Relaxed surfaces of FeRe4B2Al (P-6m2)

Miller indices refer to the conventional cell with roughly a = 2.9 Å, c = 14.1 Å. A slab's termination, or an adsorbate's site, needn't be the most stable one. Unless it was free, the lattice is the bulk crystal's, which may come from another functional.

A (0001) slab (4 Al, 8 B, 4 Fe and 16 Re atoms), relaxed in r2SCAN with the first 12 atoms held:
32
Lattice="4.9445 0 0 0 5.6923 0 0 0 26.4708" pbc="T T F"
B 3.292 0 10.802
B 0.82 1.423 10.802
B 3.292 2.846 10.802
B 0.82 4.269 10.802
Re 4.123 1.43 12.275
Re 1.651 2.839 12.275
Re 4.123 4.277 12.275
Re 1.651 5.685 12.275
Fe 3.292 0.007 14.297
Fe 0.82 1.416 14.297
Fe 3.292 2.853 14.297
Fe 0.82 4.262 14.297
Al 3.299 0.002 7.227
Al 0.827 1.421 7.227
Al 3.299 2.849 7.227
Al 0.827 4.267 7.227
Re 1.652 0.003 9.375
Re 4.124 1.42 9.375
Re 1.652 2.849 9.375
Re 4.124 4.266 9.375
Re 4.13 1.432 16.321
Re 1.657 2.837 16.321
Re 4.13 4.278 16.321
Re 1.657 5.683 16.321
B 3.3 0.003 17.78
B 0.828 1.42 17.78
B 3.3 2.849 17.78
B 0.828 4.266 17.78
Re 1.657 0 19.152
Re 4.129 1.423 19.152
Re 1.657 2.846 19.152
Re 4.129 4.269 19.152

A (10-10) slab (12 Al, 24 B, 12 Fe and 48 Re atoms), relaxed in r2SCAN with the first 32 atoms held:
96
Lattice="5.6923 0 0 0 14.0734 0 0 0 27.7122" pbc="T T F"
Fe 1.416 0 12.204
Fe 4.262 0 12.204
B 1.423 3.494 12.205
B 4.269 3.494 12.205
Al 1.421 7.037 12.209
Al 4.268 7.037 12.209
B 1.423 10.579 12.205
B 4.269 10.579 12.205
Re 2.839 2.021 13.036
Re 5.685 2.021 13.036
Re 0 4.914 13.035
Re 2.847 4.914 13.035
Re 0 9.159 13.035
Re 2.847 9.159 13.035
Re 2.839 12.052 13.036
Re 5.685 12.052 13.036
Fe 0.007 0 14.677
Fe 2.853 0 14.677
B 0 3.494 14.677
B 2.846 3.494 14.677
Al 0.002 7.037 14.681
Al 2.848 7.037 14.681
B 0 10.579 14.677
B 2.846 10.579 14.677
Re 1.43 2.021 15.508
Re 4.277 2.021 15.508
Re 1.423 4.914 15.507
Re 4.269 4.914 15.507
Re 1.423 9.159 15.507
Re 4.269 9.159 15.507
Re 1.43 12.052 15.508
Re 4.277 12.052 15.508
Al 1.433 7.037 7.176
Al 4.28 7.037 7.176
B 1.433 3.504 7.433
B 4.279 3.504 7.433
B 1.433 10.569 7.433
B 4.279 10.569 7.433
Fe 1.486 0 7.61
Fe 4.332 0 7.61
Re 0.004 2.076 8.147
Re 2.85 2.076 8.147
Re 0.01 4.943 8.072
Re 2.856 4.943 8.072
Re 0.01 9.13 8.072
Re 2.856 9.13 8.072
Re 0.004 11.997 8.147
Re 2.85 11.997 8.147
Al 0.008 7.037 9.705
Al 2.854 7.037 9.705
Fe 0.014 0 9.848
Fe 2.861 0 9.848
B 0.006 3.529 9.75
B 2.852 3.529 9.75
B 0.006 10.544 9.75
B 2.852 10.544 9.75
Re 1.437 2.035 10.565
Re 4.283 2.035 10.565
Re 1.43 4.934 10.551
Re 4.276 4.934 10.551
Re 1.43 9.139 10.551
Re 4.276 9.139 10.551
Re 1.437 12.038 10.565
Re 4.283 12.038 10.565
Fe 1.401 0 17.125
Fe 4.247 0 17.125
B 1.392 3.517 17.141
B 4.238 3.517 17.141
B 1.392 10.556 17.141
B 4.238 10.556 17.141
Al 1.403 7.037 17.297
Al 4.249 7.037 17.297
Re 2.802 2.082 17.976
Re 5.648 2.082 17.976
Re 2.819 4.909 18.02
Re 5.665 4.909 18.02
Re 2.819 9.164 18.02
Re 5.665 9.164 18.02
Re 2.802 11.991 17.976
Re 5.648 11.991 17.976
Fe 0.036 0 19.542
Fe 2.882 0 19.542
Re 1.451 1.978 20.201
Re 4.297 1.978 20.201
Re 1.449 4.804 20.224
Re 4.295 4.804 20.224
Re 1.449 9.27 20.224
Re 4.295 9.27 20.224
Re 1.451 12.095 20.201
Re 4.297 12.095 20.201
Al 0.019 7.037 20.312
Al 2.865 7.037 20.312
B 0.027 3.395 20.76
B 2.873 3.395 20.76
B 0.027 10.678 20.76
B 2.873 10.678 20.76
